Relaxed structures: Fmmm Cs2P3(111) on R-3m NaTlO2(10-11)

2 cells of Cs2P3(111) on 6 of NaTlO2(10-11), with [1-10] along [1-210]; the film is strained by +3.2% and −5.0% in the plane and +1.1% along its normal. The learned potential PET-MAD placed the film on the substrate, for up to three pairs of terminations. DFT then relaxed up to 6 Å on each side of the interface, with the rest of the substrate held and the rest of the film rigid, and the same atoms of each slab alone.

The interface (32 Cs, 48 Na, 96 O, 48 P and 48 Tl atoms), relaxed in r2SCAN+rVV10:
272
Lattice="-6.7131 0 0 -1.6783 -16.5001 0 0 0 60.48" pbc="T T F"
Na -3.404 -14.786 6.642
Na -5.082 -9.286 6.642
Na -6.761 -3.786 6.642
O -4.971 -13.268 7.153
O -1.771 -13.339 7.214
O -6.65 -7.768 7.153
O -3.449 -7.839 7.214
O -5.127 -2.339 7.214
O -1.615 -2.268 7.153
Tl -6.73 -12.246 7.862
Tl -3.346 -12.018 7.936
Tl -1.695 -6.746 7.862
Tl -5.025 -6.518 7.936
Tl -3.373 -1.246 7.862
Tl -6.703 -1.018 7.936
O -3.392 -16.153 8.51
O -5.07 -10.653 8.51
O -6.748 -5.153 8.51
O -6.657 -16.238 8.641
O -1.622 -10.738 8.641
O -3.3 -5.237 8.641
Na -5.052 -14.589 9.306
Na -1.66 -14.571 9.33
Na -6.73 -9.089 9.306
Na -3.338 -9.071 9.33
Na -5.017 -3.571 9.33
Na -1.695 -3.589 9.306
O -6.695 -12.986 10.053
O -3.381 -12.951 10.068
O -5.059 -7.451 10.068
O -1.66 -7.486 10.053
O -6.737 -1.951 10.068
O -3.339 -1.986 10.053
Tl -5.044 -11.577 10.75
Tl -1.671 -11.593 10.765
Tl -6.722 -6.077 10.75
Tl -3.35 -6.093 10.765
Tl -5.028 -0.593 10.765
Tl -1.687 -0.577 10.75
O -5.023 -15.697 11.486
O -1.686 -15.689 11.478
O -6.701 -10.197 11.486
O -3.364 -10.189 11.478
O -5.043 -4.689 11.478
O -1.666 -4.697 11.486
Na -6.713 -14.073 12.19
Na -3.357 -14.073 12.19
Na -5.035 -8.573 12.19
Na -1.678 -8.573 12.19
Na -6.713 -3.073 12.19
Na -3.357 -3.073 12.19
O -5.035 -12.46 12.886
O -1.678 -12.46 12.886
O -6.713 -6.96 12.886
O -3.357 -6.96 12.886
O -5.035 -1.46 12.886
O -1.678 -1.46 12.886
Tl -6.713 -11.067 13.621
Tl -3.357 -11.067 13.621
Tl -5.035 -5.567 13.621
Tl -1.678 -5.567 13.621
Tl -6.713 -0.067 13.621
Tl -3.357 -0.067 13.621
O -6.713 -15.173 14.356
O -3.357 -15.173 14.356
O -5.035 -9.673 14.356
O -1.678 -9.673 14.356
O -6.713 -4.173 14.356
O -3.357 -4.173 14.356
Na -5.035 -13.561 15.052
Na -1.678 -13.561 15.052
Na -6.713 -8.061 15.052
Na -3.357 -8.061 15.052
Na -5.035 -2.561 15.052
Na -1.678 -2.561 15.052
O -6.713 -11.948 15.747
O -3.357 -11.948 15.747
O -5.035 -6.448 15.747
O -1.678 -6.448 15.747
O -6.713 -0.948 15.747
O -3.357 -0.948 15.747
Tl -6.713 -16.055 16.482
Tl -3.357 -16.055 16.482
Tl -5.035 -10.555 16.482
Tl -1.678 -10.555 16.482
Tl -6.713 -5.054 16.482
Tl -3.357 -5.054 16.482
O -5.035 -14.661 17.217
O -1.678 -14.661 17.217
O -6.713 -9.161 17.217
O -3.357 -9.161 17.217
O -5.035 -3.661 17.217
O -1.678 -3.661 17.217
Na -6.713 -13.048 17.913
Na -3.357 -13.048 17.913
Na -5.035 -7.548 17.913
Na -1.678 -7.548 17.913
Na -6.713 -2.048 17.913
Na -3.357 -2.048 17.913
O -5.035 -11.436 18.609
O -1.678 -11.436 18.609
O -6.713 -5.936 18.609
O -3.357 -5.936 18.609
O -5.035 -0.436 18.609
O -1.678 -0.436 18.609
Tl -5.035 -15.542 19.344
Tl -1.678 -15.542 19.344
Tl -6.713 -10.042 19.344
Tl -3.357 -10.042 19.344
Tl -5.035 -4.542 19.344
Tl -1.678 -4.542 19.344
O -6.713 -14.149 20.078
O -3.357 -14.149 20.078
O -5.035 -8.649 20.078
O -1.678 -8.649 20.078
O -6.713 -3.149 20.078
O -3.357 -3.149 20.078
Na -5.035 -12.536 20.774
Na -1.678 -12.536 20.774
Na -6.713 -7.036 20.774
Na -3.357 -7.036 20.774
Na -5.035 -1.536 20.774
Na -1.678 -1.536 20.774
O -5.035 -16.424 21.47
O -1.678 -16.424 21.47
O -6.713 -10.924 21.47
O -3.357 -10.924 21.47
O -5.035 -5.424 21.47
O -1.678 -5.424 21.47
Tl -6.713 -15.03 22.205
Tl -3.357 -15.03 22.205
Tl -5.035 -9.53 22.205
Tl -1.678 -9.53 22.205
Tl -6.713 -4.03 22.205
Tl -3.357 -4.03 22.205
O -5.035 -13.637 22.94
O -1.678 -13.637 22.94
O -6.713 -8.137 22.94
O -3.357 -8.137 22.94
O -5.035 -2.637 22.94
O -1.678 -2.637 22.94
Na -6.713 -12.024 23.636
Na -3.357 -12.024 23.636
Na -5.035 -6.524 23.636
Na -1.678 -6.524 23.636
Na -6.713 -1.024 23.636
Na -3.357 -1.024 23.636
O -6.724 -15.91 24.37
O -3.375 -15.895 24.375
O -5.049 -10.399 24.357
O -1.677 -10.413 24.356
O -6.705 -4.879 24.368
O -3.337 -4.893 24.367
Tl -3.337 -9.012 25.048
Tl -5.052 -14.519 25.07
Tl -1.688 -14.516 25.075
Tl -6.704 -9.022 25.054
Tl -5.032 -3.49 25.067
Tl -1.68 -3.5 25.071
O -6.716 -13.168 25.816
O -3.373 -13.124 25.767
O -1.624 -7.655 25.795
O -5.014 -7.626 25.759
O -6.742 -2.093 25.813
O -3.361 -2.127 25.831
Na -5.035 -11.506 26.494
Na -1.705 -11.532 26.513
Na -6.617 -6.004 26.516
Na -3.337 -6.018 26.512
Na -5.097 -0.496 26.525
Na -1.712 -0.486 26.558
O -3.417 -9.894 27.212
O -4.998 -4.346 27.231
O -5.082 -15.422 27.345
O -1.77 -15.355 27.298
O -6.757 -9.985 27.317
O -1.583 -4.4 27.305
Tl -3.371 -13.877 27.904
Tl -1.613 -8.567 27.918
Tl -4.96 -8.452 27.866
Tl -6.768 -2.878 27.931
Tl -6.7 -14.011 27.982
Tl -3.403 -3.035 27.952
O -5.008 -12.649 28.579
O -3.187 -7.293 28.607
O -1.625 -12.758 28.708
O -6.584 -7.343 28.662
O -1.835 -1.779 28.742
O -5.135 -1.814 28.839
Na -1.528 -5.817 29.094
Na -6.673 -11.307 29.245
Na -3.504 -0.296 29.263
Cs -1.94 -16.009 30.629
Cs -3.222 -11.483 30.769
P -5.371 -14.57 31.204
Cs -4.61 -7.078 31.158
Cs -5.623 -3.07 31.518
P -1.124 -6.003 31.788
P -6.53 -12.9 31.948
P -5.382 -16.419 32.283
P -1.359 -8.075 32.266
P -2.47 -4.497 32.469
P -7.95 -13.258 33.518
P -2.637 -8.578 33.93
P -5.12 -0.29 33.87
P -3.796 -5.005 34.076
Cs -6.03 -10.092 34.452
P -7.967 -15.124 34.567
Cs -4.623 -13.983 34.74
P -3.931 -7.047 34.723
Cs -1.768 -1.699 34.653
Cs -7.227 -5.937 35.104
Cs -1.529 -12.706 37.513
Cs -4.047 -4.456 37.513
P -4.878 -11.554 37.672
P -0.682 -3.304 37.672
Cs -2.602 -8.491 37.753
Cs -5.12 -0.241 37.753
P -6.058 -9.959 38.466
P -1.862 -1.709 38.466
P -4.948 -13.506 38.556
P -0.752 -5.255 38.556
P -7.353 -10.351 40.134
P -3.157 -2.1 40.134
P -6.266 -13.906 40.208
P -2.071 -5.656 40.208
Cs -2.994 -15.373 40.933
Cs -5.511 -7.122 40.933
P -7.428 -12.303 41.018
P -3.232 -4.053 41.018
Cs -4.066 -11.155 41.165
Cs -6.584 -2.905 41.165
Cs -7.634 -9.85 43.81
Cs -3.438 -1.6 43.81
P -4.27 -8.698 43.97
P -0.074 -0.448 43.97
Cs -6.19 -13.886 44.051
Cs -1.994 -5.636 44.051
P -2.932 -15.353 44.763
P -5.45 -7.104 44.763
P -4.34 -10.65 44.854
P -6.857 -2.4 44.854
P -4.227 -15.745 46.431
P -6.745 -7.495 46.431
P -5.658 -11.05 46.506
P -1.462 -2.8 46.506
Cs -2.385 -12.517 47.23
Cs -4.903 -4.267 47.23
P -6.82 -9.447 47.316
P -2.624 -1.197 47.316
Cs -3.458 -8.3 47.463
Cs -5.975 -0.05 47.463
Cs -4.412 -15.243 50.063
Cs -6.929 -6.993 50.063
P -7.78 -14.113 50.265
Cs -5.523 -11.086 50.315
P -3.584 -5.863 50.265
Cs -1.328 -2.836 50.315
P -7.827 -16.089 51.111
P -2.252 -12.552 51.136
P -3.631 -7.839 51.111
P -4.77 -4.302 51.136
P -4.974 -8.294 52.725
P -0.778 -0.043 52.725
P -3.546 -12.997 52.799
P -6.063 -4.747 52.799
Cs -1.708 -9.733 53.41
Cs -4.225 -1.483 53.41
P -3.612 -14.98 53.609
P -6.129 -6.73 53.609
Cs -6.976 -13.874 53.793
Cs -2.781 -5.623 53.793

The strained slab of Fmmm Cs2P3(111) alone (32 Cs and 48 P atoms), relaxed in r2SCAN+rVV10:
80
Lattice="-6.7131 0 0 -1.6783 -16.5001 0 0 0 35.84" pbc="T T F"
Cs -2.11 -15.427 6.682
Cs -4.625 -7.173 6.678
P -5.499 -14.337 6.798
P -1.302 -6.086 6.796
Cs -3.187 -11.311 7.01
Cs -5.701 -3.057 7.012
P -5.538 -16.316 7.646
P -1.339 -8.066 7.646
P -6.654 -12.761 7.686
P -2.453 -4.509 7.689
P -7.983 -13.202 9.323
P -2.654 -8.517 9.299
P -3.787 -4.952 9.321
P -5.169 -0.266 9.304
P -8.082 -15.204 10.134
Cs -6.08 -9.961 10.095
P -3.884 -6.954 10.133
Cs -1.881 -1.713 10.094
Cs -4.717 -14.074 10.34
Cs -7.233 -5.827 10.339
Cs -1.442 -12.733 12.947
Cs -3.959 -4.483 12.947
P -4.791 -11.581 13.107
P -0.595 -3.331 13.107
Cs -2.515 -8.518 13.188
Cs -5.032 -0.269 13.188
P -5.97 -9.986 13.9
P -1.774 -1.736 13.9
P -4.86 -13.533 13.991
P -0.665 -5.283 13.991
P -6.178 -13.933 15.643
P -7.265 -10.378 15.568
P -1.983 -5.683 15.643
P -3.07 -2.128 15.568
Cs -2.906 -15.4 16.368
Cs -5.423 -7.15 16.368
P -7.34 -12.33 16.453
P -3.145 -4.08 16.453
Cs -3.979 -11.182 16.6
Cs -6.496 -2.932 16.6
Cs -7.546 -9.877 19.245
Cs -3.351 -1.627 19.245
P -4.182 -8.726 19.404
P -6.7 -0.475 19.404
Cs -6.102 -13.913 19.485
Cs -1.907 -5.663 19.485
P -2.845 -15.381 20.198
P -5.362 -7.131 20.198
P -4.252 -10.677 20.289
P -6.769 -2.427 20.289
P -4.139 -15.772 21.866
P -5.57 -11.077 21.94
P -6.657 -7.522 21.866
P -1.375 -2.827 21.94
Cs -2.298 -12.544 22.665
Cs -4.815 -4.294 22.665
P -6.732 -9.474 22.75
P -2.536 -1.224 22.75
Cs -3.37 -8.327 22.897
Cs -5.888 -0.077 22.897
Cs -4.324 -15.27 25.497
Cs -6.841 -7.02 25.497
P -7.692 -14.14 25.7
Cs -5.436 -11.113 25.75
P -3.496 -5.89 25.7
Cs -1.24 -2.863 25.75
P -7.739 -16.116 26.545
P -3.543 -7.866 26.545
P -2.164 -12.579 26.57
P -4.682 -4.329 26.57
P -3.458 -13.024 28.233
P -4.886 -8.321 28.159
P -5.975 -4.774 28.233
P -0.691 -0.071 28.159
Cs -1.62 -9.76 28.845
Cs -4.138 -1.51 28.845
P -3.524 -15.008 29.044
P -6.042 -6.757 29.044
Cs -6.889 -13.901 29.228
Cs -2.693 -5.651 29.228
